Relaxed surfaces of Sc2HgB3 (P-3m1)

Miller indices refer to the conventional cell with roughly a = 3.2 Å, c = 17.8 Å. A slab's termination, or an adsorbate's site, needn't be the most stable one. Unless it was free, the lattice is the bulk crystal's, which may come from another functional.

A (11-20) slab (30 B, 10 Hg and 20 Sc atoms), relaxed in r2SCAN:
60
Lattice="5.5019 0 0 0 17.8061 0 0 0 21.253" pbc="T T F"
Sc 0.02 4.997 7.264
Hg 1.956 7.608 7.252
Hg 3.546 10.198 7.252
Sc 5.482 12.809 7.264
Sc 0.006 1.775 7.416
Sc 5.496 16.031 7.416
B 1.936 3.575 7.621
B 3.601 3.567 7.62
B 1.901 14.239 7.62
B 3.566 14.231 7.621
B 1.947 0.002 7.673
B 3.555 17.804 7.673
Hg 4.756 7.576 8.781
Hg 0.746 10.23 8.781
B 0.894 0 9.038
B 4.608 0 9.038
B 0.915 3.575 9.048
B 4.617 3.559 9.045
Sc 2.778 5.311 9.04
Sc 2.724 12.495 9.04
B 0.885 14.247 9.045
B 4.587 14.231 9.048
Sc 2.76 1.796 9.094
Sc 2.742 16.01 9.094
B 1.829 0 10.626
B 3.673 0 10.626
Sc 0.009 1.776 10.626
B 1.841 3.607 10.626
B 3.69 3.611 10.626
Sc 0.012 5.28 10.626
Hg 1.866 7.756 10.626
Hg 3.636 10.05 10.626
Sc 5.49 12.526 10.626
B 1.812 14.196 10.626
B 3.661 14.2 10.626
Sc 5.493 16.03 10.626
B 0.894 0 12.215
B 4.608 0 12.215
Sc 2.76 1.796 12.159
B 0.915 3.575 12.205
B 4.617 3.559 12.208
Sc 2.778 5.311 12.213
Sc 2.724 12.495 12.213
B 0.885 14.247 12.208
B 4.587 14.231 12.205
Sc 2.742 16.01 12.159
Hg 4.756 7.576 12.472
Hg 0.746 10.23 12.472
B 1.947 0.002 13.58
B 1.936 3.575 13.632
B 3.601 3.567 13.633
B 1.901 14.239 13.633
B 3.566 14.231 13.632
B 3.555 17.804 13.58
Sc 0.006 1.775 13.837
Sc 5.496 16.031 13.837
Sc 0.02 4.997 13.989
Hg 1.956 7.608 14.001
Hg 3.546 10.198 14.001
Sc 5.482 12.809 13.989

A (11-20) slab with O added as an adsorbate (30 B, 10 Hg, 1 O and 20 Sc atoms), relaxed in r2SCAN with the first 36 atoms held:
61
Lattice="5.5019 0 0 0 17.8061 0 0 0 21.253" pbc="T T F"
Sc 0.02 4.997 6.014
Hg 1.956 7.608 6.002
Hg 3.546 10.198 6.002
Sc 5.482 12.809 6.014
Sc 0.006 1.775 6.166
Sc 5.496 16.031 6.166
B 1.947 0.002 6.423
B 1.936 3.575 6.371
B 3.601 3.567 6.37
B 1.901 14.239 6.37
B 3.566 14.231 6.371
B 3.555 17.804 6.423
Hg 4.756 7.576 7.531
Hg 0.746 10.23 7.531
B 0.894 0 7.788
B 4.608 0 7.788
Sc 2.76 1.796 7.844
B 0.915 3.575 7.798
B 4.617 3.559 7.795
Sc 2.778 5.311 7.79
Sc 2.724 12.495 7.79
B 0.885 14.247 7.795
B 4.587 14.231 7.798
Sc 2.742 16.01 7.844
B 1.829 0 9.376
B 3.673 0 9.376
Sc 0.009 1.776 9.376
B 1.841 3.607 9.376
B 3.69 3.611 9.376
Sc 0.012 5.28 9.376
Hg 1.866 7.756 9.376
Hg 3.636 10.05 9.376
Sc 5.49 12.526 9.376
B 1.812 14.196 9.376
B 3.661 14.2 9.376
Sc 5.493 16.03 9.376
Sc 2.749 1.79 10.894
B 0.92 3.569 10.942
B 4.608 3.563 10.938
Sc 2.743 16.013 10.91
B 0.894 0 10.974
Sc 2.776 5.304 10.985
Sc 2.725 12.502 10.97
B 0.886 14.249 10.957
B 4.586 14.234 10.954
B 4.61 17.796 10.969
Hg 4.777 7.531 11.291
Hg 0.757 10.242 11.265
B 1.953 0.019 12.335
B 3.558 0.005 12.325
B 3.617 3.5 12.439
B 1.909 3.562 12.355
B 1.897 14.249 12.389
B 3.569 14.24 12.387
Sc 5.5 1.808 12.638
Sc 5.5 16.03 12.59
Sc 0.081 4.907 12.848
Hg 1.966 7.602 12.784
Hg 3.567 10.192 12.751
Sc 5.482 12.833 12.762
O 4.488 3.411 13.587
